Relaxed structures: P63/mmc Nb2AlC(0001) on P-31m SrSb2O6(10-11)

13 cells of Nb2AlC(0001) on 3 of SrSb2O6(10-11), with [1-100] along [1-210]; the film is strained by +4.9% and −1.4% in the plane and −1.5% along its normal. The learned potential PET-MAD placed the film on the substrate, for up to three pairs of terminations. DFT then relaxed up to 6 Å on each side of the interface, with the rest of the substrate held and the rest of the film rigid, and the same atoms of each slab alone.

The interface (26 Al, 26 C, 52 Nb, 108 O, 36 Sb and 18 Sr atoms), relaxed in r2SCAN+rVV10:
266
Lattice="5.2861 0 0 -2.643 21.118 0 0 0 46.08" pbc="T T F"
O 3.729 3.114 6.53
O 1.086 10.154 6.53
O -1.557 17.193 6.53
O 4.782 0.345 6.568
O 2.139 7.385 6.568
O -0.504 14.424 6.568
Sb -0.042 2.027 7.223
Sb 2.601 9.067 7.223
Sb -0.042 16.106 7.223
O 0.985 3.767 7.259
O 3.628 10.806 7.259
O 0.985 17.846 7.259
Sr 0.146 6.207 7.586
Sr 2.789 13.246 7.586
Sr 0.146 20.285 7.586
O 1.722 1.429 7.955
O -0.921 8.469 7.955
O 1.722 15.508 7.955
Sb 2.661 3.19 8.181
Sb 0.018 10.229 8.181
Sb 2.661 17.269 8.181
O 3.3 5.043 8.622
O 0.657 12.082 8.622
O -1.986 19.121 8.622
O 4.268 2.214 8.914
O 1.625 9.253 8.914
O -1.018 16.292 8.914
O 0.986 6.156 9.94
O 3.629 13.195 9.94
O 0.986 20.234 9.94
O 1.959 3.378 10.05
O -0.684 10.417 10.05
O 1.959 17.457 10.05
Sb 2.644 5.191 10.508
Sb 0.001 12.231 10.508
Sb 2.644 19.27 10.508
O 3.63 6.898 10.824
O 0.987 13.937 10.824
O -1.656 20.976 10.824
Sr 0.021 2.183 11.153
Sr 2.663 9.222 11.153
Sr 0.02 16.261 11.153
O 4.29 4.482 11.395
O 1.647 11.521 11.395
O -0.996 18.561 11.395
Sb 0 6.186 11.682
Sb 2.643 13.225 11.682
Sb 0 20.265 11.682
O 3.294 0.98 12.121
O 0.651 8.02 12.121
O 3.294 15.059 12.121
O 1.647 5.215 12.251
O -0.996 12.254 12.251
O 1.647 19.294 12.251
O 0.996 2.102 13.432
O 3.639 9.142 13.432
O 0.996 16.181 13.432
O -0.651 6.337 13.562
O 1.993 13.377 13.562
O -0.651 20.416 13.562
Sb 2.643 1.131 14.001
Sb 0 8.171 14.001
Sb 2.643 15.21 14.001
O 3.639 2.835 14.288
O 0.996 9.874 14.288
O -1.647 16.914 14.288
Sr 2.643 5.147 14.58
Sr 0 12.187 14.58
Sr 2.643 19.226 14.58
O 4.29 0.42 14.872
O 1.647 7.459 14.872
O -0.996 14.499 14.872
Sb 0 2.124 15.16
Sb 2.643 9.163 15.16
Sb 0 16.202 15.16
O 0.651 3.957 15.599
O 3.294 10.997 15.599
O 0.651 18.036 15.599
O 1.647 1.153 15.728
O -0.996 8.192 15.728
O 1.647 15.231 15.728
O 3.639 5.08 16.91
O 0.996 12.119 16.91
O -1.647 19.158 16.91
O 4.636 2.275 17.039
O 1.993 9.314 17.039
O -0.651 16.354 17.039
Sb 0 4.109 17.478
Sb 2.643 11.148 17.478
Sb 0 18.187 17.478
O 0.996 5.812 17.766
O 3.639 12.852 17.766
O 0.996 19.891 17.766
Sr 2.643 1.085 18.058
Sr 0 8.124 18.058
Sr 2.643 15.164 18.058
O 1.647 3.397 18.35
O -0.996 10.437 18.35
O 1.647 17.476 18.35
Sb 2.643 5.101 18.637
Sb 0 12.14 18.637
Sb 2.643 19.18 18.637
O 3.294 6.934 19.076
O 0.651 13.974 19.076
O -1.992 21.013 19.076
O 4.29 4.13 19.206
O 1.647 11.169 19.206
O -0.996 18.209 19.206
O 3.639 1.017 20.387
O 0.996 8.057 20.387
O -1.647 15.096 20.387
O 1.992 5.252 20.517
O -0.651 12.291 20.517
O 1.993 19.331 20.517
Sb 0 0.046 20.956
Sb 2.643 7.086 20.956
Sb 0 14.125 20.956
O 0.993 1.785 21.247
O 3.62 8.78 21.272
O 0.985 15.832 21.329
Sr 0.024 4.089 21.623
Sr 2.694 11.104 21.661
Sr 0.077 18.206 21.744
O 4.263 6.361 21.853
O 1.623 13.409 21.883
O -1.045 20.5 21.902
Sb 2.631 1.081 22.114
Sb -0.007 8.083 22.119
Sb 2.671 15.124 22.131
O 4.213 0.02 22.624
O 1.602 7.021 22.649
O -1.017 14.028 22.63
O -1.877 16.9 22.601
O 3.467 2.758 22.734
O 0.64 9.849 22.654
O 1.887 1.227 23.984
O -0.659 8.034 24.008
O 2.24 15.169 24.029
O 1.491 18.505 23.96
O 3.62 10.796 24.171
O 1.466 4.04 24.39
O -1.085 18.825 24.392
Sb 2.996 17.089 24.573
Sr -2.478 20.741 24.573
Sb 2.927 2.777 24.688
O 4.063 4.39 24.714
Sr 2.744 6.608 24.727
Sb -0.029 9.849 24.653
Sr 0.218 14.12 24.698
O -0.272 16.447 25.149
O 4.053 1.452 25.609
Sb 0.364 18.246 25.568
Sb 2.981 12.169 25.885
Sb 0.262 4.488 26.027
O 0.943 12.116 26.048
O 1.68 7.94 26.838
O 2.653 2.892 26.899
O -0.94 9.147 26.899
O 1.997 20.552 26.889
O 2.919 5.914 27.046
O -0.005 14.266 27.13
O 2.639 15.706 27.144
Nb 3.664 1.142 27.631
Nb 1.003 6.157 28.072
Nb 3.452 7.682 28.099
Nb 0.804 9.222 28.147
Nb 0.871 12.546 28.077
Nb 0.895 19.132 28.13
Nb 0.93 2.854 28.189
Nb 3.571 10.769 28.227
Nb -1.744 14.17 28.232
Nb 0.906 15.757 28.249
Nb -1.794 17.312 28.211
Nb -1.751 20.623 28.218
Nb 3.561 4.454 28.275
C 1.809 1.148 29.257
C 4.395 2.724 29.327
C 1.755 10.85 29.335
C 1.759 4.431 29.401
C 4.417 6.085 29.379
C -0.871 12.464 29.372
C 1.707 14.127 29.428
C 1.772 17.451 29.398
C -0.863 19.042 29.405
C 1.782 20.657 29.447
C 1.765 7.678 29.457
C -0.857 9.236 29.511
C -0.915 15.8 29.453
Nb -0.018 1.185 30.551
Nb 2.655 2.723 30.57
Nb -0.001 4.41 30.607
Nb 2.631 6.009 30.632
Nb -0.02 7.619 30.649
Nb 2.622 9.279 30.64
Nb 0.006 10.916 30.623
Nb 2.609 12.503 30.583
Nb -0.031 14.142 30.617
Nb 2.613 15.759 30.64
Nb -0.012 17.431 30.602
Nb 2.641 19.023 30.624
Nb 0.002 20.686 30.613
Al 3.462 1.154 32.835
Al 0.819 2.778 32.835
Al 3.462 4.403 32.835
Al 0.819 6.027 32.835
Al 3.462 7.652 32.835
Al 0.819 9.276 32.835
Al 3.462 10.901 32.835
Al 0.819 12.525 32.835
Al 3.462 14.149 32.835
Al 0.819 15.774 32.835
Al -1.824 17.398 32.835
Al 0.819 19.023 32.835
Al -1.824 20.647 32.835
Nb -0.038 1.156 35.039
Nb 2.605 2.78 35.039
Nb -0.038 4.405 35.039
Nb 2.605 6.029 35.039
Nb -0.038 7.654 35.039
Nb 2.605 9.278 35.039
Nb -0.038 10.903 35.039
Nb 2.605 12.527 35.039
Nb -0.038 14.152 35.039
Nb 2.605 15.776 35.039
Nb -0.038 17.4 35.039
Nb 2.605 19.025 35.039
Nb -0.038 20.649 35.039
C 1.737 1.156 36.262
C 4.38 2.78 36.262
C 1.737 4.405 36.262
C 4.38 6.029 36.262
C 1.737 7.654 36.262
C -0.906 9.278 36.262
C 1.737 10.903 36.262
C -0.906 12.527 36.262
C 1.737 14.152 36.262
C -0.906 15.776 36.262
C 1.737 17.401 36.262
C -0.906 19.025 36.262
C 1.737 20.649 36.262
Nb 3.51 1.155 37.482
Nb 0.867 2.779 37.482
Nb 3.51 4.404 37.482
Nb 0.867 6.028 37.482
Nb 3.51 7.653 37.482
Nb 0.867 9.277 37.482
Nb 3.51 10.902 37.482
Nb 0.867 12.526 37.482
Nb 3.51 14.151 37.482
Nb 0.867 15.775 37.482
Nb -1.776 17.399 37.482
Nb 0.867 19.024 37.482
Nb -1.776 20.648 37.482
Al 0.001 1.158 39.67
Al 2.644 2.783 39.67
Al 0.001 4.407 39.67
Al 2.644 6.032 39.67
Al 0.001 7.656 39.67
Al 2.644 9.281 39.67
Al 0.001 10.905 39.67
Al 2.644 12.53 39.67
Al 0.001 14.154 39.67
Al 2.644 15.779 39.67
Al 0.001 17.403 39.67
Al 2.644 19.027 39.67
Al 0.001 20.652 39.67

The strained slab of P63/mmc Nb2AlC(0001) alone (26 Al, 26 C and 52 Nb atoms), relaxed in r2SCAN+rVV10:
104
Lattice="5.2861 0 0 -2.643 21.118 0 0 0 25.6" pbc="T T F"
Nb 3.413 0.98 7.054
Nb 0.77 2.604 7.054
Nb 3.413 4.229 7.054
Nb 0.77 5.853 7.054
Nb 3.413 7.477 7.054
Nb 0.77 9.102 7.054
Nb 3.413 10.726 7.054
Nb 0.77 12.351 7.054
Nb 3.413 13.975 7.054
Nb 0.77 15.6 7.054
Nb -1.873 17.224 7.054
Nb 0.77 18.849 7.054
Nb -1.873 20.473 7.054
C 1.628 0.981 8.197
C 4.271 2.605 8.197
C 1.628 4.23 8.197
C 4.271 5.854 8.197
C 1.628 7.479 8.197
C -1.015 9.103 8.197
C 1.628 10.728 8.197
C -1.015 12.352 8.197
C 1.628 13.977 8.197
C -1.015 15.601 8.197
C 1.628 17.226 8.197
C -1.015 18.85 8.197
C 1.628 20.474 8.197
Nb 5.135 0.982 9.445
Nb 2.492 2.607 9.445
Nb -0.151 4.231 9.445
Nb 2.492 5.856 9.445
Nb -0.151 7.48 9.445
Nb 2.492 9.104 9.445
Nb -0.151 10.729 9.445
Nb 2.492 12.353 9.445
Nb -0.151 13.978 9.445
Nb 2.492 15.602 9.445
Nb -0.152 17.227 9.445
Nb 2.492 18.851 9.445
Nb -0.151 20.476 9.445
Al 3.325 0.98 11.674
Al 0.682 2.605 11.674
Al 3.325 4.229 11.674
Al 0.682 5.854 11.674
Al 3.325 7.478 11.674
Al 0.682 9.102 11.674
Al 3.325 10.727 11.674
Al 0.682 12.351 11.674
Al 3.325 13.976 11.674
Al 0.682 15.6 11.674
Al -1.961 17.225 11.674
Al 0.682 18.849 11.674
Al -1.961 20.474 11.674
Nb 5.11 0.982 13.877
Nb 2.467 2.607 13.877
Nb -0.176 4.231 13.877
Nb 2.467 5.856 13.877
Nb -0.176 7.48 13.877
Nb 2.467 9.104 13.877
Nb -0.176 10.729 13.877
Nb 2.467 12.353 13.877
Nb -0.176 13.978 13.877
Nb 2.467 15.602 13.877
Nb -0.176 17.227 13.877
Nb 2.467 18.851 13.877
Nb -0.176 20.476 13.877
C 1.6 0.982 15.101
C 4.243 2.607 15.101
C 1.6 4.231 15.101
C 4.243 5.856 15.101
C 1.6 7.48 15.101
C -1.043 9.105 15.101
C 1.6 10.729 15.101
C -1.043 12.354 15.101
C 1.6 13.978 15.101
C -1.043 15.602 15.101
C 1.6 17.227 15.101
C -1.043 18.851 15.101
C 1.6 20.476 15.101
Nb 3.372 0.981 16.32
Nb 0.729 2.606 16.32
Nb 3.372 4.23 16.32
Nb 0.729 5.854 16.32
Nb 3.372 7.479 16.32
Nb 0.729 9.104 16.32
Nb 3.372 10.728 16.32
Nb 0.729 12.352 16.32
Nb 3.372 13.977 16.32
Nb 0.729 15.601 16.32
Nb -1.914 17.226 16.32
Nb 0.729 18.85 16.32
Nb -1.914 20.475 16.32
Al 5.15 0.985 18.509
Al 2.507 2.609 18.509
Al -0.136 4.234 18.509
Al 2.507 5.858 18.509
Al -0.136 7.483 18.509
Al 2.507 9.107 18.509
Al -0.136 10.731 18.509
Al 2.507 12.356 18.509
Al -0.136 13.98 18.509
Al 2.507 15.605 18.509
Al -0.136 17.229 18.509
Al 2.507 18.854 18.509
Al -0.136 20.478 18.509

The interface (26 Al, 26 C, 52 Nb, 108 O, 36 Sb and 18 Sr atoms), relaxed in r2SCAN+rVV10:
266
Lattice="5.2861 0 0 -2.643 21.118 0 0 0 46.08" pbc="T T F"
O 3.729 3.114 6.631
O 1.086 10.154 6.631
O -1.557 17.193 6.631
O 4.782 0.345 6.669
O 2.139 7.385 6.669
O -0.504 14.424 6.669
Sb -0.042 2.027 7.323
Sb 2.601 9.067 7.323
Sb -0.042 16.106 7.323
O 0.985 3.767 7.359
O 3.628 10.806 7.359
O 0.985 17.846 7.359
Sr 0.146 6.207 7.687
Sr 2.789 13.246 7.687
Sr 0.146 20.285 7.687
O 1.722 1.429 8.056
O -0.921 8.469 8.056
O 1.722 15.508 8.056
Sb 2.661 3.19 8.281
Sb 0.018 10.229 8.281
Sb 2.661 17.269 8.281
O 3.3 5.043 8.722
O 0.657 12.082 8.722
O -1.986 19.121 8.722
O 4.268 2.214 9.014
O 1.625 9.253 9.014
O -1.018 16.292 9.014
O 0.986 6.156 10.04
O 3.629 13.195 10.04
O 0.986 20.234 10.04
O 1.959 3.378 10.15
O -0.684 10.417 10.15
O 1.959 17.457 10.15
Sb 2.644 5.191 10.608
Sb 0.001 12.231 10.608
Sb 2.644 19.27 10.608
O 3.63 6.898 10.924
O 0.987 13.937 10.924
O -1.656 20.976 10.924
Sr 0.021 2.183 11.253
Sr 2.663 9.222 11.253
Sr 0.02 16.261 11.253
O 4.29 4.482 11.495
O 1.647 11.521 11.495
O -0.996 18.561 11.495
Sb 0 6.186 11.783
Sb 2.643 13.225 11.783
Sb 0 20.265 11.783
O 3.294 0.98 12.222
O 0.651 8.02 12.222
O 3.294 15.059 12.222
O 1.647 5.215 12.351
O -0.996 12.254 12.351
O 1.647 19.294 12.351
O 0.996 2.102 13.533
O 3.639 9.142 13.533
O 0.996 16.181 13.533
O -0.651 6.337 13.662
O 1.993 13.377 13.662
O -0.651 20.416 13.662
Sb 2.643 1.131 14.101
Sb 0 8.171 14.101
Sb 2.643 15.21 14.101
O 3.639 2.835 14.388
O 0.996 9.874 14.388
O -1.647 16.914 14.388
Sr 2.643 5.147 14.681
Sr 0 12.187 14.681
Sr 2.643 19.226 14.681
O 4.29 0.42 14.973
O 1.647 7.459 14.973
O -0.996 14.499 14.973
Sb 0 2.124 15.26
Sb 2.643 9.163 15.26
Sb 0 16.202 15.26
O 0.651 3.957 15.699
O 3.294 10.997 15.699
O 0.651 18.036 15.699
O 1.647 1.153 15.829
O -0.996 8.192 15.829
O 1.647 15.231 15.829
O 3.639 5.08 17.01
O 0.996 12.119 17.01
O -1.647 19.158 17.01
O 4.636 2.275 17.14
O 1.993 9.314 17.14
O -0.651 16.354 17.14
Sb 0 4.109 17.578
Sb 2.643 11.148 17.578
Sb 0 18.187 17.578
O 0.996 5.812 17.866
O 3.639 12.852 17.866
O 0.996 19.891 17.866
Sr 2.643 1.085 18.158
Sr 0 8.124 18.158
Sr 2.643 15.164 18.158
O 1.647 3.397 18.45
O -0.996 10.437 18.45
O 1.647 17.476 18.45
Sb 2.643 5.101 18.738
Sb 0 12.14 18.738
Sb 2.643 19.18 18.738
O 3.294 6.934 19.177
O 0.651 13.974 19.177
O -1.992 21.013 19.177
O 4.29 4.13 19.306
O 1.647 11.169 19.306
O -0.996 18.209 19.306
O 3.639 1.017 20.488
O 0.996 8.057 20.488
O -1.647 15.096 20.488
O 1.992 5.252 20.617
O -0.651 12.291 20.617
O 1.993 19.331 20.617
Sb 0 0.046 21.056
Sb 2.643 7.086 21.056
Sb 0 14.125 21.056
O 3.614 8.805 21.327
O 0.976 1.751 21.436
O 0.988 15.845 21.407
Sr -0.045 4.065 21.709
Sr 2.666 11.129 21.706
Sr 0.019 18.197 21.763
O 4.294 6.401 21.91
O 1.621 13.438 21.986
O -1.012 20.474 21.973
Sb -0.007 8.107 22.159
Sb 2.653 1.046 22.259
Sb 2.644 15.137 22.251
O 0.627 9.932 22.589
O 1.626 7.103 22.747
O 1.614 21.082 22.743
O 3.368 2.789 22.752
O -1.037 14.077 22.756
O -1.871 16.87 22.8
O -0.625 8.226 24.025
O 0.853 3.547 24.065
O 3.706 10.981 24.098
O 1.099 18.047 24.145
O 2.046 15.263 24.187
O 2.239 1.135 24.256
O 3.642 4.778 24.302
Sb 0.091 10.023 24.51
Sb 2.684 3.104 24.674
O 1.101 11.722 24.711
Sb 2.772 17.062 24.715
O -1.523 18.771 24.656
Sr -0.034 0.45 24.868
Sr 2.744 7.065 24.864
Sr 0.026 13.964 24.913
O 1.719 9.222 25.228
Sb 0.125 5.069 25.329
Sb 2.683 11.027 25.815
Sb 0.15 18.579 25.818
O -1.112 16.177 25.946
O 4.035 2.421 25.988
O 1.852 4.075 26.285
O -0.903 9.73 26.277
O -1.39 12.587 26.328
O 1.297 20.172 26.264
O 1.721 17.29 26.426
Al 4.298 2.533 27.808
Al -1.032 15.771 27.831
O 0.956 6.012 27.937
Al 1.812 4.278 28.04
Al 4.39 5.648 27.973
Al -0.815 9.351 28.046
Al -0.989 12.65 28.049
Al 1.547 20.503 28.015
Al 1.541 1.004 28.073
Al 1.543 14.158 28.12
Al 1.721 7.669 28.189
Al 1.72 10.912 28.241
Al 1.765 17.257 28.198
Al -0.977 18.883 28.228
Nb 3.479 1.063 30.156
Nb 0.834 2.693 30.176
Nb 3.523 4.293 30.167
Nb 3.557 7.555 30.184
Nb 0.876 9.206 30.221
Nb 3.525 10.839 30.23
Nb 3.478 14.115 30.21
Nb -1.789 17.301 30.235
Nb 0.844 18.936 30.242
Nb -1.818 20.549 30.244
Nb 0.892 5.941 30.255
Nb 0.848 12.484 30.257
Nb 0.806 15.714 30.267
C -0.027 1.073 31.425
C 2.619 2.684 31.403
C 0.004 4.32 31.438
C 2.664 5.934 31.436
C 2.66 9.193 31.436
C -0.027 20.576 31.442
C 0.022 7.567 31.453
C 0.005 10.834 31.467
C 2.632 12.472 31.453
C -0.028 14.083 31.477
C 2.603 15.707 31.47
C -0.03 17.336 31.49
C 2.621 18.929 31.475
Nb 1.758 1.083 32.661
Nb 4.404 2.696 32.652
Nb 1.779 4.307 32.656
Nb 4.415 5.937 32.662
Nb 1.794 7.577 32.663
Nb -0.858 9.192 32.669
Nb 1.779 10.831 32.684
Nb -0.886 12.454 32.689
Nb 1.76 14.082 32.699
Nb -0.896 15.702 32.708
Nb 1.751 17.327 32.699
Nb -0.893 18.953 32.694
Nb 1.745 20.583 32.678
Al 3.586 1.078 34.876
Al 0.943 2.703 34.876
Al 3.586 4.327 34.876
Al 0.943 5.951 34.876
Al 3.586 7.576 34.876
Al 0.943 9.2 34.876
Al 3.586 10.825 34.876
Al 0.943 12.449 34.876
Al -1.7 14.074 34.876
Al 0.943 15.698 34.876
Al -1.7 17.323 34.876
Al 0.943 18.947 34.876
Al -1.7 20.572 34.876
Nb 1.797 1.08 37.09
Nb 4.44 2.704 37.09
Nb 1.797 4.329 37.09
Nb 4.44 5.953 37.09
Nb 1.797 7.578 37.09
Nb -0.846 9.202 37.09
Nb 1.797 10.827 37.09
Nb -0.846 12.451 37.09
Nb 1.797 14.076 37.09
Nb -0.846 15.7 37.09
Nb 1.797 17.324 37.09
Nb -0.846 18.949 37.09
Nb 1.797 20.573 37.09
C 0.018 1.078 38.299
C 2.661 2.703 38.299
C 0.018 4.327 38.299
C 2.661 5.952 38.299
C 0.018 7.576 38.299
C 2.661 9.201 38.299
C 0.018 10.825 38.299
C 2.661 12.45 38.299
C 0.018 14.074 38.299
C 2.661 15.698 38.299
C 0.018 17.323 38.299
C 2.661 18.947 38.299
C 0.018 20.572 38.299
Nb 3.529 1.078 39.458
Nb 0.886 2.703 39.458
Nb 3.529 4.327 39.458
Nb 0.886 5.951 39.458
Nb 3.529 7.576 39.458
Nb 0.886 9.2 39.458
Nb 3.529 10.825 39.458
Nb 0.886 12.449 39.458
Nb -1.757 14.074 39.458
Nb 0.886 15.698 39.458
Nb -1.757 17.323 39.458
Nb 0.886 18.947 39.458
Nb -1.757 20.572 39.458

The strained slab of P63/mmc Nb2AlC(0001) alone (26 Al, 26 C and 52 Nb atoms), relaxed in r2SCAN+rVV10:
104
Lattice="5.2861 0 0 -2.643 21.118 0 0 0 25.6" pbc="T T F"
Al 1.654 1.142 7.094
Al 4.298 2.767 7.094
Al 1.655 4.392 7.094
Al 4.298 6.017 7.095
Al 1.655 7.64 7.094
Al -0.988 9.265 7.094
Al 1.654 10.889 7.095
Al -0.988 12.514 7.094
Al 1.655 14.138 7.094
Al -0.988 15.762 7.094
Al 1.654 17.387 7.095
Al -0.988 19.012 7.094
Al 1.655 20.636 7.094
Nb 3.455 1.144 9.274
Nb 0.812 2.769 9.274
Nb 3.455 4.393 9.274
Nb 0.812 6.018 9.274
Nb 3.455 7.642 9.274
Nb 0.812 9.266 9.274
Nb 3.455 10.891 9.274
Nb 0.812 12.515 9.274
Nb 3.455 14.14 9.274
Nb 0.812 15.764 9.274
Nb -1.831 17.389 9.274
Nb 0.812 19.013 9.274
Nb -1.831 20.637 9.274
C -0.052 1.143 10.505
C 2.591 2.768 10.505
C -0.052 4.392 10.505
C 2.591 6.017 10.505
C -0.052 7.641 10.505
C 2.591 9.265 10.505
C -0.052 10.89 10.505
C 2.591 12.514 10.505
C -0.052 14.139 10.505
C 2.591 15.763 10.505
C -0.052 17.388 10.505
C 2.591 19.012 10.505
C -0.052 20.637 10.505
Nb 1.72 1.143 11.733
Nb 4.363 2.767 11.733
Nb 1.72 4.392 11.733
Nb 4.363 6.016 11.733
Nb 1.72 7.641 11.733
Nb -0.923 9.265 11.733
Nb 1.72 10.889 11.733
Nb -0.923 12.514 11.733
Nb 1.72 14.138 11.733
Nb -0.923 15.763 11.733
Nb 1.72 17.387 11.733
Nb -0.923 19.012 11.733
Nb 1.72 20.636 11.733
Al 3.523 1.142 13.928
Al 0.88 2.767 13.928
Al 3.523 4.391 13.928
Al 0.88 6.016 13.928
Al 3.523 7.64 13.928
Al 0.88 9.265 13.928
Al 3.523 10.889 13.928
Al 0.88 12.514 13.928
Al -1.763 14.138 13.928
Al 0.88 15.762 13.928
Al -1.763 17.387 13.928
Al 0.88 19.011 13.928
Al -1.763 20.636 13.928
Nb 1.734 1.144 16.142
Nb 4.377 2.769 16.142
Nb 1.734 4.393 16.142
Nb 4.377 6.018 16.142
Nb 1.734 7.642 16.142
Nb -0.909 9.266 16.142
Nb 1.734 10.891 16.142
Nb -0.909 12.515 16.142
Nb 1.734 14.14 16.142
Nb -0.909 15.764 16.142
Nb 1.734 17.389 16.142
Nb -0.909 19.013 16.142
Nb 1.734 20.638 16.142
C -0.045 1.143 17.351
C 2.598 2.767 17.351
C -0.045 4.391 17.351
C 2.598 6.016 17.351
C -0.045 7.64 17.351
C 2.598 9.265 17.351
C -0.045 10.889 17.351
C 2.598 12.514 17.351
C -0.045 14.138 17.351
C 2.598 15.763 17.351
C -0.045 17.387 17.351
C 2.598 19.012 17.351
C -0.045 20.636 17.351
Nb 3.466 1.142 18.51
Nb 0.823 2.767 18.51
Nb 3.466 4.391 18.51
Nb 0.823 6.016 18.51
Nb 3.466 7.64 18.51
Nb 0.823 9.265 18.51
Nb 3.466 10.889 18.51
Nb 0.823 12.514 18.51
Nb 3.466 14.138 18.51
Nb 0.823 15.762 18.51
Nb -1.82 17.387 18.51
Nb 0.823 19.011 18.51
Nb -1.82 20.636 18.51
